Relaxed point defects in LiSiAlTe4 (I-4)

Each is one defect in a periodic cell, named by the atoms that it adds and removes. Nearby atoms may have rearranged, and its site needn't be the most stable one. Unless it was free, the lattice is the bulk crystal's, which may come from another functional.

Te in place of one Li atom (Al8Li7Si8Te33, charge +1), relaxed in r2SCAN+rVV10:
56
Lattice="-12.3619 0 0 0 -12.3619 0 -6.1809 -6.1809 11.1752" pbc="T T T"
Li -6.212 -12.325 0.026
Si -9.239 -9.189 0.032
Si -9.223 -3.158 0.026
Si -3.266 -3.214 -0.001
Si -3.131 -9.18 0.06
Te -4.44 -10.773 1.502
Te -10.559 -10.727 1.465
Te -7.825 -7.675 1.47
Te -1.711 -7.728 1.526
Te -4.572 -4.742 1.5
Te -10.672 -4.629 1.479
Te -7.933 -1.587 1.496
Te -2.009 -1.766 1.719
Al -12.328 -9.298 2.757
Al -6.172 -9.237 2.786
Al -6.244 -3.155 2.789
Al -12.309 -3.135 2.884
Te -7.693 -11.007 4.021
Te -4.706 -13.798 4.067
Te -10.847 -13.68 4.056
Te -13.873 -11 4.06
Te -10.859 -7.551 4.063
Te -4.658 -7.533 4.108
Te -13.877 -4.809 4.14
Te -7.756 -4.818 4.134
Si -6.193 -12.365 5.535
Li -9.277 -9.288 5.518
Li -15.468 -15.448 5.644
Li -9.324 -15.428 5.602
Si -12.37 -12.344 5.575
Li -15.433 -9.276 5.575
Si -12.338 -6.197 5.591
Si -6.198 -6.18 5.572
Te -4.814 -10.881 7.023
Te -7.528 -7.744 7.03
Te -13.692 -13.879 7.085
Te -7.569 -13.855 7.052
Te -11.006 -10.821 7.059
Te -13.733 -7.676 7.082
Te -10.969 -4.712 7.095
Te -4.867 -4.656 7.102
Al -9.281 -12.335 8.347
Al -15.419 -6.097 8.346
Al -15.44 -12.365 8.35
Al -9.22 -6.242 8.377
Te -16.8 -8.135 9.433
Te -7.819 -16.624 9.576
Te -10.776 -14.106 9.616
Te -13.919 -10.63 9.634
Te -13.941 -16.777 9.695
Te -16.942 -14.051 9.679
Te -7.805 -10.599 9.684
Te -10.812 -7.864 9.71
Te -6.71 -6.741 10.81
Li -12.375 -12.399 11.045
Li -6.216 -12.364 11.132

Te in place of one Li atom (Al8Li7Si8Te33, charge +3), relaxed in r2SCAN+rVV10:
56
Lattice="-12.3619 0 0 0 -12.3619 0 -6.1809 -6.1809 11.1752" pbc="T T T"
Li -6.191 -12.358 0.041
Te -12.327 -12.36 0.087
Si -3.12 -9.223 0.108
Si -9.244 -3.149 0.136
Te -4.436 -10.803 1.537
Te -7.878 -7.719 1.488
Te -1.697 -7.713 1.505
Te -10.67 -4.658 1.542
Te -4.454 -4.651 1.507
Te -10.418 -10.602 1.619
Te -1.948 -1.727 1.615
Te -7.917 -1.566 1.554
Al -6.143 -9.237 2.805
Al -6.193 -3.126 2.818
Al -12.421 -9.233 2.876
Al -12.345 -3.144 2.883
Te -10.865 -13.687 4.044
Te -13.9 -11.045 4.048
Te -4.67 -13.751 4.093
Te -7.666 -10.942 4.107
Te -10.845 -7.563 4.122
Te -4.648 -7.493 4.077
Te -13.909 -4.834 4.127
Te -7.715 -4.843 4.092
Li -3.072 -9.26 5.519
Li -9.271 -3.061 5.528
Li -15.454 -15.441 5.642
Si -12.374 -12.36 5.586
Si -6.163 -12.334 5.578
Si -12.368 -6.185 5.599
Si -6.188 -6.18 5.58
Li -9.264 -9.279 5.655
Te -7.551 -13.85 7.048
Te -13.683 -13.893 7.105
Te -11.045 -10.837 7.093
Te -4.758 -10.833 7.052
Te -13.727 -7.719 7.083
Te -7.487 -7.727 7.111
Te -10.982 -4.655 7.061
Te -4.865 -4.641 7.091
Al -9.283 -12.346 8.333
Al -9.308 -6.264 8.291
Al -15.426 -6.113 8.28
Al -15.424 -12.365 8.354
Te -7.829 -16.693 9.577
Te -10.728 -14.182 9.607
Te -16.969 -14.071 9.632
Te -7.779 -10.623 9.635
Te -16.888 -8.044 9.579
Te -13.917 -16.837 9.657
Te -13.979 -10.554 9.652
Te -10.848 -7.885 9.658
Si -15.362 -15.344 11.067
Li -12.331 -12.374 11.087
Li -6.182 -12.347 11.129
Si -9.386 -9.349 11.079

Te in place of one Li atom (Al8Li7Si8Te33, charge -1), loosely relaxed in r2SCAN+rVV10:
56
Lattice="-12.3619 0 0 0 -12.3619 0 -6.1809 -6.1809 11.1752" pbc="T T T"
Li -6.149 -12.31 0.039
Si -9.192 -9.185 0.007
Si -3.146 -9.234 0.006
Li -12.331 -6.121 0.029
Si -3.427 -3.108 0.122
Te -12.557 -1.353 0.379
Te -10.647 -10.791 1.224
Te -10.364 -4.687 1.42
Te -7.89 -1.578 1.446
Te -7.839 -7.698 1.532
Te -1.734 -7.735 1.478
Te -4.744 -4.746 1.511
Te -4.479 -10.716 1.575
Te -2.512 -1.624 1.939
Al -12.042 -2.902 2.454
Al -12.313 -9.325 2.618
Al -6.189 -9.22 2.876
Al -6.308 -3.132 2.864
Te -13.649 -4.581 3.846
Te -10.818 -7.59 3.946
Te -13.787 -11.014 4.026
Te -10.671 -13.688 4.112
Te -7.761 -10.932 4.12
Te -4.864 -13.742 4.232
Te -4.692 -7.496 4.181
Te -7.769 -4.791 4.283
Si -12.299 -6.107 5.369
Li -3.033 -3.113 5.447
Si -12.269 -12.376 5.521
Li -3.052 -9.3 5.519
Li -9.249 -9.162 5.617
Si -6.32 -12.294 5.706
Si -6.182 -6.141 5.712
Li -9.245 -15.362 5.779
Te -13.702 -7.577 6.869
Te -13.706 -13.877 6.97
Te -10.962 -10.82 7.028
Te -10.979 -4.7 7.015
Te -4.807 -10.794 7.065
Te -4.759 -4.59 7.117
Te -7.517 -7.674 7.216
Te -7.576 -13.79 7.298
Al -15.386 -12.329 8.284
Al -15.272 -6.041 8.316
Al -9.354 -12.287 8.516
Al -9.318 -6.17 8.453
Te -16.626 -8.02 9.427
Te -13.746 -10.663 9.49
Te -10.939 -7.894 9.631
Te -13.817 -16.712 9.684
Te -10.87 -14.09 9.676
Te -16.865 -13.987 9.668
Te -7.83 -16.833 9.771
Te -7.907 -10.541 9.861
Li -12.464 -12.431 11.073
Si -15.225 -9.371 11.061

Te in place of one Li atom (Al8Li7Si8Te33, charge +2, atomic moments summing to 0.6 μB), relaxed in r2SCAN+rVV10:
56
Lattice="-12.3619 0 0 0 -12.3619 0 -6.1809 -6.1809 11.1752" pbc="T T T"
Si -3.13 -9.239 0.024
Li -6.192 -12.365 0.066
Si -9.232 -3.187 0.071
Te -12.009 -0.287 0.379
Te -4.454 -10.768 1.519
Te -1.743 -7.705 1.462
Te -7.81 -7.643 1.462
Te -10.691 -4.653 1.502
Te -4.521 -4.685 1.497
Te -7.941 -1.598 1.526
Te -1.973 -1.753 1.591
Te -10.368 -10.501 1.663
Al -12.432 -9.196 2.82
Al -6.153 -9.217 2.805
Al -6.211 -3.13 2.821
Al -12.383 -3.146 2.85
Te -10.876 -13.714 4.05
Te -13.889 -11.037 3.993
Te -4.686 -13.737 4.074
Te -7.668 -10.956 4.096
Te -10.868 -7.558 4.125
Te -4.657 -7.498 4.117
Te -13.906 -4.839 4.133
Te -7.729 -4.824 4.132
Li -3.049 -9.27 5.508
Li -3.124 -15.452 5.609
Li -9.277 -15.417 5.578
Si -12.384 -12.357 5.551
Si -6.167 -12.331 5.582
Li -9.251 -9.262 5.631
Si -12.363 -6.169 5.613
Si -6.198 -6.175 5.609
Te -13.704 -13.901 7.05
Te -11.04 -10.836 7.045
Te -4.754 -10.826 7.04
Te -7.534 -13.851 7.07
Te -13.738 -7.695 7.09
Te -7.516 -7.705 7.129
Te -10.98 -4.659 7.09
Te -4.874 -4.627 7.115
Al -15.419 -12.368 8.32
Al -9.306 -12.361 8.314
Al -15.423 -6.081 8.298
Al -9.288 -6.214 8.38
Te -16.949 -14.052 9.633
Te -10.775 -14.134 9.6
Te -13.946 -10.595 9.616
Te -7.819 -10.632 9.628
Te -16.885 -8.039 9.568
Te -13.914 -16.818 9.686
Te -7.789 -16.758 9.661
Te -10.864 -7.89 9.664
Li -12.325 -12.35 11.029
Si -15.336 -15.286 11.094
Li -6.211 -12.351 11.108
Si -9.427 -9.375 11.093

Te in place of one Si atom (Al8Li8Si7Te33, charge +2), relaxed in r2SCAN+rVV10:
56
Lattice="-12.3619 0 0 0 -12.3619 0 -6.1809 -6.1809 11.1752" pbc="T T T"
Li -12.352 -12.335 0.017
Li -0.027 -6.14 0.027
Si -3.039 -3.144 0.006
Si -9.353 -9.161 0.055
Te -10.635 -10.749 1.52
Te -4.351 -10.741 1.542
Te -7.872 -7.716 1.495
Te -1.75 -7.652 1.473
Te -10.599 -4.706 1.472
Te -4.457 -4.61 1.494
Te -8.017 -1.617 1.528
Te -1.687 -1.611 1.474
Al -12.446 -9.231 2.717
Al -12.28 -3.132 2.709
Al -6.163 -9.23 2.826
Al -6.191 -3.119 2.81
Te -10.595 -13.71 3.794
Te -14.179 -10.979 3.758
Te -4.687 -13.738 4.075
Te -7.665 -10.976 4.089
Te -10.916 -7.616 4.115
Te -4.648 -7.506 4.094
Te -7.712 -4.833 4.09
Te -13.825 -4.726 4.113
Li -3.114 -15.452 5.613
Te -12.434 -12.409 5.588
Si -6.168 -12.356 5.586
Li -9.257 -9.272 5.605
Li -15.439 -9.238 5.574
Si -12.36 -6.159 5.585
Si -6.189 -6.177 5.58
Li -9.256 -3.095 5.565
Te -7.579 -13.843 7.062
Te -4.704 -10.922 7.055
Te -13.722 -7.656 7.102
Te -7.51 -7.719 7.071
Te -10.965 -4.673 7.078
Te -4.853 -4.639 7.064
Te -11.001 -10.662 7.326
Te -13.748 -14.289 7.503
Al -15.501 -6.16 8.329
Al -9.231 -6.195 8.344
Al -9.214 -12.32 8.444
Al -15.504 -12.494 8.474
Te -14.018 -16.658 9.623
Te -13.995 -10.659 9.644
Te -10.731 -7.997 9.621
Te -7.75 -16.825 9.676
Te -17.121 -14.091 9.749
Te -10.751 -14.056 9.696
Te -7.666 -10.611 9.68
Te -16.991 -7.865 9.679
Si -15.523 -9.317 11.134
Si -9.206 -15.395 11.154
Li -12.356 -12.326 11.159
Li -12.324 -6.224 11.166

Li in place of one Te atom (Al8Li9Si8Te31, charge +1), relaxed in r2SCAN+rVV10:
56
Lattice="-12.3619 0 0 0 -12.3619 0 -6.1809 -6.1809 11.1752" pbc="T T T"
Li -6.295 -6.21 0.001
Si -9.844 -9.157 0.425
Te -7.686 -1.687 1.275
Te -4.461 -10.713 1.492
Te -1.62 -7.752 1.484
Te -4.451 -4.682 1.457
Te -10.606 -4.592 1.507
Te -1.815 -1.613 1.537
Te -8.053 -7.719 1.577
Al -11.854 -9.111 2.342
Li -9.31 -12.275 2.503
Al -6.206 -9.174 2.733
Al -12.416 -3.152 2.754
Al -6.116 -3.16 2.81
Te -13.419 -10.864 3.722
Te -4.706 -13.652 4.011
Te -10.839 -13.901 4.148
Te -4.69 -7.485 4.055
Te -10.761 -7.393 4.085
Te -13.921 -4.839 4.08
Te -7.712 -4.747 4.126
Te -7.703 -10.794 4.186
Li -2.952 -9.326 5.321
Li -3.1 -15.402 5.51
Si -12.298 -12.3 5.484
Si -6.223 -12.361 5.558
Si -12.438 -6.21 5.6
Si -6.17 -6.11 5.583
Li -9.31 -9.109 5.687
Li -9.302 -3.188 5.761
Te -4.756 -10.838 6.942
Te -13.738 -13.802 6.96
Te -10.994 -10.811 7.04
Te -7.573 -13.842 7.077
Te -13.837 -7.688 7.104
Te -7.503 -7.617 7.117
Te -4.813 -4.583 7.063
Te -11.159 -4.685 7.18
Al -15.503 -12.385 8.349
Al -9.301 -12.327 8.371
Al -9.3 -6.152 8.377
Al -15.556 -6.137 8.432
Te -13.988 -10.664 9.618
Te -7.788 -10.573 9.612
Te -7.787 -16.768 9.67
Te -10.808 -14.054 9.678
Te -17.114 -13.984 9.721
Te -17.044 -7.923 9.69
Te -10.802 -7.888 9.651
Te -14.428 -16.8 10.122
Li -12.317 -18.379 11.037
Si -15.484 -9.296 11.111
Si -9.325 -9.29 11.147
Li -6.436 -6.328 11.079
Si -9.264 -15.379 11.174
Li -6.246 -12.21 11.152

Li in place of one Te atom (Al8Li9Si8Te31, charge +3), loosely relaxed in r2SCAN+rVV10:
56
Lattice="-12.3619 0 0 0 -12.3619 0 -6.1809 -6.1809 11.1752" pbc="T T T"
Si -3.147 -9.205 0.028
Li -6.188 -6.107 0.004
Si -3.145 -3.107 0.003
Li -5.942 -0.04 0.055
Te -7.753 -1.666 1.308
Te -1.8 -7.584 1.434
Te -7.988 -7.762 1.49
Te -10.606 -4.58 1.471
Te -4.464 -4.624 1.536
Te -1.795 -1.575 1.497
Te -4.403 -10.753 1.571
Li -9.336 -12.239 2.544
Al -12.401 -3.105 2.705
Al -6.141 -9.223 2.785
Al -6.206 -3.159 2.84
Al -12.931 -8.811 3.332
Te -4.794 -13.649 4.032
Te -13.888 -11.081 4.008
Te -10.902 -13.812 4.14
Te -10.854 -7.5 4.108
Te -4.695 -7.479 4.086
Te -13.879 -4.797 4.065
Te -7.772 -4.845 4.105
Te -7.745 -10.756 4.216
Li -3.15 -9.297 5.547
Li -3.142 -3.025 5.462
Si -12.343 -12.332 5.615
Si -6.27 -12.334 5.593
Si -12.348 -6.074 5.603
Si -6.211 -6.147 5.602
Li -9.245 -15.467 5.659
Li -9.357 -9.131 5.78
Te -13.776 -13.86 7.008
Te -4.906 -10.782 7.049
Te -13.696 -7.695 7.001
Te -4.827 -4.594 7.029
Te -7.546 -13.863 7.126
Te -11.012 -10.839 7.116
Te -11.058 -4.571 7.145
Te -7.548 -7.61 7.168
Al -15.479 -12.286 8.233
Al -15.49 -6.196 8.2
Al -9.293 -12.361 8.424
Al -9.29 -6.078 8.413
Te -16.922 -14.146 9.53
Te -13.954 -10.659 9.6
Te -16.916 -7.89 9.61
Te -10.771 -7.904 9.62
Te -13.882 -17.034 9.722
Te -7.775 -16.684 9.698
Te -10.853 -14.057 9.702
Te -7.781 -10.634 9.702
Si -15.004 -15.139 10.701
Li -6.617 -6.555 10.703
Li -18.447 -12.353 11.128
Si -15.456 -9.303 11.083

Li in place of one Te atom (Al8Li9Si8Te31, charge -1), relaxed in r2SCAN+rVV10:
56
Lattice="-12.3619 0 0 0 -12.3619 0 -6.1809 -6.1809 11.1752" pbc="T T T"
Si -3.112 -9.237 0.006
Li -6.264 -6.168 0.004
Si -9.264 -9.708 0.107
Li -12.367 -6.304 0.074
Li -12.311 -11.989 0.317
Te -7.927 -7.872 1.43
Te -7.849 -1.524 1.424
Te -4.49 -10.803 1.453
Te -4.47 -4.57 1.457
Te -10.64 -4.549 1.504
Te -1.747 -1.533 1.46
Te -1.726 -7.872 1.571
Li -9.8 -11.385 2.191
Al -12.243 -9.696 2.477
Al -6.128 -9.194 2.736
Al -6.181 -3.076 2.786
Al -12.388 -3.036 2.758
Te -10.973 -7.676 3.913
Te -10.915 -13.6 4.032
Te -7.688 -4.83 4.032
Te -4.72 -13.696 4.103
Te -4.612 -7.502 4.073
Te -13.859 -4.741 4.097
Te -14.01 -10.977 4.15
Te -7.665 -10.807 4.181
Li -9.277 -3.04 5.447
Si -12.329 -6.232 5.485
Li -15.438 -15.411 5.633
Si -6.242 -12.365 5.618
Si -12.474 -12.28 5.589
Li -3.149 -9.27 5.637
Li -9.365 -9.107 5.603
Si -6.158 -6.167 5.559
Te -10.898 -4.696 6.946
Te -13.713 -7.713 7.026
Te -13.685 -13.879 7.131
Te -7.614 -13.894 7.07
Te -4.816 -10.932 7.147
Te -11.01 -10.817 7.06
Te -7.504 -7.693 7.066
Te -4.809 -4.659 7.072
Al -9.211 -6.155 8.34
Al -15.354 -6.135 8.337
Al -9.318 -12.35 8.378
Al -15.511 -12.501 8.482
Te -13.804 -16.753 9.448
Te -14.056 -10.598 9.646
Te -10.744 -7.885 9.613
Te -7.756 -16.788 9.699
Te -10.817 -14.066 9.681
Te -7.756 -10.676 9.696
Te -16.916 -14.239 9.842
Te -16.969 -7.623 9.843
Li -12.349 -6.116 11.002
Si -9.266 -9.25 11.138
Si -15.508 -9.194 11.169

Li in place of one Te atom (Al8Li9Si8Te31, charge +2, atomic moments summing to 0.5 μB), loosely relaxed in r2SCAN+rVV10:
56
Lattice="-12.3619 0 0 0 -12.3619 0 -6.1809 -6.1809 11.1752" pbc="T T T"
Si -3.169 -9.23 0.007
Li -6.235 -6.152 0.007
Te -7.774 -1.617 1.341
Te -1.777 -7.626 1.4
Te -4.46 -10.76 1.533
Te -7.979 -7.789 1.477
Te -10.598 -4.573 1.478
Te -4.489 -4.604 1.493
Te -1.792 -1.589 1.489
Li -9.383 -12.102 2.444
Al -12.384 -3.093 2.709
Al -6.175 -9.194 2.767
Al -6.183 -3.113 2.832
Al -12.855 -8.89 3.206
Te -13.899 -11.078 3.985
Te -10.89 -13.72 4.064
Te -4.74 -13.654 4.059
Te -10.853 -7.516 4.052
Te -4.682 -7.505 4.095
Te -13.86 -4.774 4.08
Te -7.734 -4.813 4.091
Te -7.707 -10.81 4.188
Li -3.129 -15.402 5.526
Li -9.266 -15.433 5.581
Si -6.249 -12.36 5.607
Si -12.359 -12.32 5.608
Li -3.147 -9.304 5.56
Si -12.349 -6.118 5.587
Si -6.188 -6.139 5.592
Li -9.317 -9.15 5.71
Te -13.733 -13.873 7.032
Te -13.705 -7.701 7.014
Te -7.587 -13.876 7.091
Te -11.011 -10.812 7.08
Te -4.854 -10.843 7.074
Te -7.521 -7.637 7.124
Te -10.998 -4.621 7.082
Te -4.806 -4.63 7.061
Al -15.486 -12.387 8.34
Al -15.406 -6.148 8.297
Al -9.3 -12.351 8.391
Al -9.258 -6.125 8.391
Te -13.858 -16.822 9.609
Te -13.977 -10.65 9.62
Te -10.779 -7.891 9.626
Te -7.779 -16.709 9.693
Te -16.938 -14.151 9.66
Te -10.848 -14.053 9.678
Te -7.781 -10.627 9.67
Te -16.916 -7.806 9.677
Li -6.46 -6.373 10.937
Li -12.254 -18.498 11.102
Si -15.402 -15.539 11.114
Li -18.442 -12.345 11.106
Si -15.459 -9.267 11.108
Si -9.322 -9.284 11.15

Al in place of one Te atom (Al9Li8Si8Te31, charge +1), relaxed in r2SCAN+rVV10:
56
Lattice="-12.3619 0 0 0 -12.3619 0 -6.1809 -6.1809 11.1752" pbc="T T T"
Li -6.317 -6.228 0
Si -3.036 -9.23 0.081
Si -3.135 -3.148 0.115
Li -12.237 -6.268 0.161
Si -9.254 -2.914 0.269
Al -11.307 -10.839 0.559
Te -1.66 -1.578 1.404
Te -4.42 -10.794 1.52
Te -8.085 -7.955 1.452
Te -1.706 -7.77 1.609
Te -4.501 -4.665 1.564
Te -10.605 -4.52 1.636
Te -7.744 -1.498 1.678
Al -12.427 -9.579 2.636
Al -6.193 -9.273 2.746
Al -6.119 -3.121 2.942
Al -12.374 -3.02 2.89
Te -10.929 -7.723 3.967
Te -10.859 -13.567 4.06
Te -7.664 -10.933 4.148
Te -4.681 -7.533 4.051
Te -7.693 -4.856 4.144
Te -4.611 -13.734 4.207
Te -13.972 -11.036 4.17
Te -13.848 -4.771 4.191
Li -9.277 -15.367 5.51
Si -12.357 -12.265 5.635
Si -6.158 -12.314 5.63
Li -9.303 -9.245 5.59
Li -3.101 -9.222 5.561
Si -12.329 -6.284 5.557
Si -6.131 -6.191 5.606
Li -15.349 -15.391 5.781
Te -10.896 -4.734 7.023
Te -7.538 -13.853 7.076
Te -4.812 -10.744 7.106
Te -13.716 -7.758 7.111
Te -7.539 -7.707 7.093
Te -4.795 -4.674 7.119
Te -13.641 -13.744 7.22
Te -10.98 -10.77 7.153
Al -9.278 -12.369 8.36
Al -15.425 -12.2 8.406
Al -15.297 -6.072 8.355
Al -9.147 -6.125 8.446
Te -13.742 -16.704 9.507
Te -16.9 -13.988 9.597
Te -10.725 -14.137 9.679
Te -10.68 -7.87 9.711
Te -14.052 -10.365 9.754
Li -6.932 -8.1 9.819
Te -7.544 -16.752 9.851
Te -7.783 -10.781 9.866
Te -16.807 -7.142 10.341
Si -15.513 -15.642 10.959
Li -12.329 -18.503 11.143

Al in place of one Te atom (Al9Li8Si8Te31, charge +3), relaxed in r2SCAN+rVV10:
56
Lattice="-12.3619 0 0 0 -12.3619 0 -6.1809 -6.1809 11.1752" pbc="T T T"
Si -3.185 -9.189 0.006
Si -9.056 -9.747 0.249
Te -7.756 -1.557 1.243
Te -1.883 -7.519 1.398
Te -4.578 -4.594 1.431
Te -10.594 -4.541 1.456
Te -1.861 -1.582 1.457
Te -4.424 -10.751 1.552
Te -7.951 -7.89 1.572
Al -9.212 -11.769 2.103
Al -12.377 -3.019 2.617
Al -6.078 -9.17 2.828
Al -6.181 -3.108 2.853
Al -13.018 -8.765 3.274
Te -10.834 -13.482 3.848
Te -4.744 -13.655 4.05
Te -13.996 -11.018 4.002
Te -10.908 -7.488 4.006
Te -7.711 -4.854 4.052
Te -13.827 -4.673 4.053
Te -7.706 -10.807 4.216
Te -4.609 -7.524 4.198
Li -9.31 -3.062 5.427
Li -3.123 -15.391 5.55
Si -12.367 -12.212 5.558
Si -12.357 -6.072 5.56
Si -6.157 -6.124 5.616
Si -6.287 -12.5 5.656
Li -3.218 -9.391 5.737
Li -9.391 -9.078 5.681
Te -13.627 -13.9 6.987
Te -13.711 -7.662 6.976
Te -10.987 -4.583 7.049
Te -7.676 -13.994 7.09
Te -11.008 -10.777 7.081
Te -7.536 -7.636 7.091
Te -4.821 -4.576 7.096
Te -4.862 -11.087 7.221
Al -15.368 -6.09 8.296
Al -9.321 -12.372 8.384
Al -9.264 -6.12 8.37
Al -15.466 -12.647 8.489
Te -13.73 -16.852 9.617
Te -14.054 -10.643 9.553
Te -10.776 -7.935 9.554
Te -7.811 -16.717 9.712
Te -10.889 -14.05 9.67
Te -7.767 -10.662 9.653
Te -16.964 -7.687 9.679
Te -16.842 -14.478 9.939
Si -15.54 -9.238 11.031
Li -12.105 -6.14 11.044
Li -18.409 -12.448 11.088
Si -9.334 -9.318 11.102
Li -6.42 -6.22 11.117
Li -12.517 -12.36 11.158

Al in place of one Te atom (Al9Li8Si8Te31, charge -1), relaxed in r2SCAN+rVV10:
56
Lattice="-12.3619 0 0 0 -12.3619 0 -6.1809 -6.1809 11.1752" pbc="T T T"
Si -3.132 -3.105 0.008
Si -3.06 -9.245 0.07
Li -6.201 -6.279 0.069
Li -12.37 -6.235 0.072
Si -9.353 -9.503 0.157
Al -11.082 -11.075 1.129
Te -4.436 -10.792 1.522
Te -7.905 -7.857 1.536
Te -10.621 -4.563 1.486
Te -4.49 -4.617 1.506
Te -7.916 -1.551 1.458
Te -1.757 -1.568 1.457
Te -1.739 -7.766 1.603
Al -12.313 -9.44 2.743
Al -12.318 -2.997 2.749
Al -6.128 -9.249 2.82
Al -6.212 -3.09 2.778
Te -10.886 -13.506 3.985
Te -10.871 -7.58 4.042
Te -4.687 -13.747 4.08
Te -7.655 -10.943 4.139
Te -4.637 -7.511 4.143
Te -7.708 -4.804 4.097
Te -13.785 -4.724 4.091
Te -13.997 -10.911 4.243
Li -9.32 -15.342 5.469
Li -15.426 -15.433 5.597
Si -6.2 -12.414 5.6
Si -12.433 -12.295 5.606
Li -9.28 -9.216 5.607
Si -12.276 -6.147 5.556
Si -6.169 -6.138 5.604
Li -15.503 -9.216 5.766
Te -13.685 -13.899 7.117
Te -7.582 -13.923 7.079
Te -4.835 -10.944 7.142
Te -10.973 -10.845 7.093
Te -7.53 -7.655 7.114
Te -13.657 -7.629 7.06
Te -10.925 -4.617 7.061
Te -4.785 -4.645 7.101
Al -9.273 -12.38 8.389
Al -15.37 -6.141 8.379
Al -9.234 -6.116 8.406
Al -15.45 -12.447 8.454
Te -16.844 -8.046 9.478
Te -13.906 -16.774 9.657
Te -7.706 -16.789 9.743
Te -10.76 -14.104 9.713
Te -13.885 -10.713 9.697
Te -7.774 -10.654 9.711
Te -10.77 -7.862 9.677
Te -16.933 -14.133 9.799
Li -6.315 -6.598 10.828
Li -12.359 -18.493 11.149
Si -15.403 -9.296 11.129

Al in place of one Te atom (Al9Li8Si8Te31, charge -3), relaxed in r2SCAN+rVV10:
56
Lattice="-12.3619 0 0 0 -12.3619 0 -6.1809 -6.1809 11.1752" pbc="T T T"
Li -6.238 -12.325 0.003
Li -12.368 -6.291 0.016
Si -9.293 -9.321 0.125
Si -3.078 -9.295 0.075
Si -3.075 -3.114 0.054
Li -12.196 -0.077 0.124
Te -7.792 -7.552 1.211
Te -4.555 -10.749 1.542
Te -10.656 -4.625 1.476
Te -7.956 -1.592 1.493
Te -1.692 -1.574 1.5
Al -10.366 -10.985 1.554
Te -1.674 -7.868 1.584
Te -4.429 -4.617 1.578
Al -6.475 -9.229 2.647
Al -12.182 -9.529 2.669
Al -12.355 -3.1 2.805
Al -6.198 -3.069 2.815
Te -8.346 -10.884 3.443
Te -10.862 -13.757 4.135
Te -4.796 -13.687 4.108
Te -4.83 -7.724 4.124
Te -10.946 -7.579 4.05
Te -7.721 -4.826 4.09
Te -13.897 -10.996 4.174
Te -13.872 -4.745 4.171
Li -9.322 -9.28 5.432
Si -6.361 -12.068 5.502
Li -3.157 -15.331 5.604
Si -12.389 -12.374 5.617
Si -6.219 -6.21 5.585
Si -12.307 -6.142 5.605
Li -9.203 -15.421 5.651
Li -15.477 -9.311 5.71
Te -7.487 -13.858 7.078
Te -10.945 -10.88 7.082
Te -7.589 -7.749 7.066
Te -13.708 -7.649 7.084
Te -10.897 -4.662 7.14
Te -4.824 -4.703 7.065
Te -13.646 -13.934 7.151
Te -4.688 -10.963 7.186
Al -9.22 -12.434 8.349
Al -15.428 -6.166 8.417
Al -9.234 -6.212 8.439
Al -15.363 -12.411 8.472
Te -13.928 -16.787 9.623
Te -16.976 -7.931 9.626
Te -16.91 -14.106 9.705
Te -10.721 -14.108 9.705
Te -7.771 -10.677 9.716
Te -13.867 -10.566 9.667
Te -10.776 -7.912 9.748
Te -7.716 -16.899 9.802
Li -12.189 -12.243 11.055
Si -15.466 -9.285 11.14

Al in place of one Te atom (Al9Li8Si8Te31, charge +2, atomic moments summing to 0.5 μB), relaxed in r2SCAN+rVV10:
56
Lattice="-12.3619 0 0 0 -12.3619 0 -6.1809 -6.1809 11.1752" pbc="T T T"
Li -6.12 -12.355 0.013
Si -3.053 -9.221 0.095
Li -12.224 -6.24 0.138
Si -3.134 -3.152 0.116
Si -9.254 -2.909 0.269
Al -11.369 -10.835 0.465
Te -1.65 -1.579 1.394
Te -4.407 -10.797 1.538
Te -8.06 -7.925 1.465
Te -1.689 -7.743 1.589
Te -4.489 -4.664 1.582
Te -10.605 -4.516 1.626
Te -7.753 -1.502 1.691
Al -12.419 -9.489 2.688
Al -6.189 -9.289 2.77
Al -12.37 -3.02 2.89
Al -6.132 -3.128 2.951
Te -10.886 -7.686 3.976
Te -10.837 -13.581 4.058
Te -13.934 -11.072 4.122
Te -4.683 -7.535 4.053
Te -4.617 -13.734 4.2
Te -7.682 -10.942 4.152
Te -7.711 -4.864 4.16
Te -13.856 -4.781 4.179
Li -9.285 -15.363 5.54
Li -3.085 -9.234 5.52
Si -12.334 -12.288 5.633
Si -6.164 -12.317 5.625
Li -9.303 -9.254 5.615
Si -12.342 -6.274 5.562
Si -6.136 -6.191 5.612
Li -15.365 -15.392 5.758
Te -7.544 -13.845 7.084
Te -4.807 -10.744 7.092
Te -13.715 -7.773 7.094
Te -7.542 -7.703 7.103
Te -10.943 -4.729 7.074
Te -4.8 -4.666 7.117
Te -13.65 -13.764 7.203
Te -11.005 -10.769 7.157
Al -15.305 -6.083 8.318
Al -9.301 -12.37 8.358
Al -15.408 -12.192 8.388
Al -9.154 -6.141 8.47
Te -13.749 -16.751 9.56
Te -16.906 -13.989 9.58
Te -10.746 -14.154 9.679
Te -10.685 -7.884 9.717
Te -14.054 -10.363 9.752
Li -6.892 -8.17 9.815
Te -7.552 -16.731 9.862
Te -7.8 -10.801 9.865
Te -16.804 -7.149 10.297
Si -15.484 -15.56 10.97
Li -12.466 -12.357 11.162
